Relaxed point defects in Nb10Al4Zn (P2/m)

Each is one defect in a periodic cell, named by the atoms that it adds and removes. Nearby atoms may have rearranged, and its site needn't be the most stable one. Unless it was free, the lattice is the bulk crystal's, which may come from another functional.

One Nb vacancy (Al16Nb39Zn4), relaxed in r2SCAN:
59
Lattice="0 10.3168 0 -2.5366 -5.1584 9.6182 12.7992 20.6337 -9.5896" pbc="T T T"
Nb 10.264 16.804 -6.993
Nb 10.2 19.296 -7.002
Nb 10.201 21.961 -6.993
Nb 10.267 24.452 -7.001
Nb 7.663 12.908 -5.467
Nb 7.675 18.073 -5.468
Zn 6.406 15.481 -4.797
Al 8.971 15.469 -4.79
Al 8.957 20.635 -4.782
Zn 11.52 20.629 -4.779
Nb 10.238 18.045 -4.112
Nb 10.27 23.201 -4.126
Nb 7.705 14.133 -2.571
Nb 7.708 16.796 -2.568
Nb 7.68 19.287 -2.583
Nb 7.685 21.97 -2.574
Al 5.136 10.324 -2.501
Al 5.136 15.478 -2.478
Al 10.262 20.628 -2.455
Al 10.275 25.786 -2.482
Nb 5.122 18.072 -1.35
Nb 5.13 12.9 -1.323
Nb 10.26 18.044 -1.306
Nb 10.272 23.218 -1.322
Nb 1.307 5.155 0.009
Al 2.567 7.738 0.007
Nb 1.274 10.297 -0.046
Nb 3.858 10.305 -0.031
Nb 6.392 10.312 0
Al 2.567 12.902 -0.035
Al 7.711 12.89 0.024
Nb 3.825 15.476 0.033
Nb 6.398 15.451 0.043
Nb 9.006 15.472 0.022
Al 7.681 18.047 0.022
Nb 8.988 20.616 0.057
Nb -0.022 2.568 1.36
Nb 0.028 7.743 1.371
Nb 5.105 7.746 1.388
Nb 5.156 12.891 1.375
Al -0.056 -0.015 2.508
Al 0.032 5.145 2.5
Nb 2.574 9.121 2.538
Al 5.166 10.311 2.521
Al 5.083 15.463 2.527
Nb 2.564 3.72 2.612
Nb 2.569 6.541 2.628
Nb 0.009 2.594 4.118
Nb 0.022 7.749 4.125
Zn -1.259 5.157 4.8
Al 1.313 5.153 4.797
Zn 3.857 5.162 4.815
Al 1.307 10.342 4.798
Nb 2.588 7.762 5.474
Nb 2.594 12.922 5.486
Nb 0.022 1.329 7.024
Nb 0.037 3.829 7.019
Nb 0.028 6.514 6.988
Nb 0.021 8.984 7.005

One Zn vacancy (Al16Nb40Zn3), relaxed in r2SCAN:
59
Lattice="0 10.3168 0 -2.5366 -5.1584 9.6182 12.7992 20.6337 -9.5896" pbc="T T T"
Nb 10.231 16.82 -7.003
Nb 10.21 19.295 -7.028
Nb 10.21 21.972 -7.028
Nb 10.231 24.448 -7.003
Nb 7.667 12.894 -5.466
Nb 7.667 18.056 -5.466
Al 8.958 15.475 -4.796
Zn 6.432 20.634 -4.789
Al 9.074 20.634 -4.804
Nb 10.267 18.029 -4.129
Nb 10.267 23.239 -4.129
Nb 7.705 14.133 -2.593
Nb 7.705 16.818 -2.593
Nb 7.72 19.304 -2.589
Nb 7.72 21.964 -2.589
Al 5.148 10.317 -2.483
Al 5.15 15.475 -2.493
Al 10.326 20.634 -2.511
Al 10.275 25.792 -2.481
Nb 5.129 12.895 -1.34
Nb 5.129 18.055 -1.34
Nb 10.271 18.057 -1.337
Nb 10.271 23.21 -1.337
Nb 1.274 5.158 0.019
Al 2.563 7.741 0.025
Nb 1.267 10.317 0.01
Nb 3.845 10.317 0.02
Nb 6.418 10.317 0.008
Al 2.563 12.892 0.025
Al 7.7 12.892 0.004
Nb 3.846 15.475 0.016
Nb 6.416 15.475 0.013
Nb 8.988 15.475 0.01
Al 7.7 18.058 0.004
Nb 8.995 20.634 0.019
Nb -0.008 2.576 1.365
Nb -0.008 7.741 1.365
Nb 5.133 7.738 1.368
Nb 5.133 12.895 1.368
Al -0.064 0 2.539
Al -0.013 5.158 2.509
Al 5.114 10.317 2.511
Al 5.113 15.475 2.521
Nb 2.557 3.816 2.621
Nb 2.557 6.501 2.621
Nb 2.543 8.987 2.618
Nb 2.543 11.647 2.618
Nb -0.004 2.605 4.158
Nb -0.004 7.712 4.158
Zn -1.268 5.158 4.809
Al 1.305 5.158 4.825
Al 1.188 10.317 4.832
Zn 3.831 10.317 4.818
Nb 2.595 7.739 5.494
Nb 2.595 12.894 5.494
Nb 0.031 3.814 7.032
Nb 0.031 6.503 7.032
Nb 0.052 1.339 7.057
Nb 0.052 8.978 7.057

One Al vacancy (Al15Nb40Zn4), relaxed in r2SCAN:
59
Lattice="0 10.3168 0 -2.5366 -5.1584 9.6182 12.7992 20.6337 -9.5896" pbc="T T T"
Nb 10.247 16.82 -6.987
Nb 10.261 19.303 -6.993
Nb 10.261 21.964 -6.993
Nb 10.247 24.447 -6.987
Nb 7.678 12.899 -5.462
Nb 7.678 18.052 -5.462
Al 8.947 15.475 -4.782
Al 8.984 20.634 -4.793
Zn 11.526 25.792 -4.775
Nb 10.252 18.057 -4.113
Nb 10.252 23.21 -4.113
Nb 7.67 14.144 -2.583
Al 5.077 15.475 -2.572
Nb 7.67 16.806 -2.583
Nb 7.683 19.289 -2.589
Nb 7.683 21.978 -2.589
Al 5.13 10.317 -2.488
Al 10.253 20.634 -2.473
Al 10.256 25.792 -2.466
Nb 5.124 12.909 -1.357
Nb 5.124 18.042 -1.357
Nb 10.256 18.054 -1.325
Nb 10.256 23.213 -1.325
Nb 1.278 5.158 -0.012
Al 2.566 7.738 0.007
Nb 1.273 10.317 -0.003
Nb 3.853 10.317 0.026
Nb 6.412 10.317 0.005
Al 2.566 12.896 0.007
Al 7.697 12.9 0.021
Nb 3.858 15.475 0.017
Nb 6.402 15.475 -0.012
Al 7.697 18.051 0.021
Nb 8.982 20.634 0.037
Nb 8.992 15.475 0.055
Nb 0.007 2.567 1.371
Nb 5.138 7.738 1.368
Nb 0.007 7.75 1.371
Nb 5.138 12.896 1.368
Al 0.002 5.158 2.502
Al 5.141 10.317 2.516
Al 5.138 15.475 2.509
Al 0.054 0 2.587
Nb 2.58 3.809 2.606
Nb 2.58 6.508 2.606
Nb 2.594 8.984 2.602
Nb 2.594 11.649 2.602
Nb 0.01 2.597 4.153
Nb 0.01 7.72 4.153
Zn -1.197 0 4.82
Al 1.297 5.158 4.816
Zn 3.792 10.317 4.812
Zn 3.868 15.475 4.818
Nb 2.585 7.72 5.479
Nb 2.585 12.913 5.479
Nb 0.001 1.332 7.03
Nb 0.015 3.809 7.027
Nb 0.015 6.508 7.027
Nb 0.001 8.984 7.03
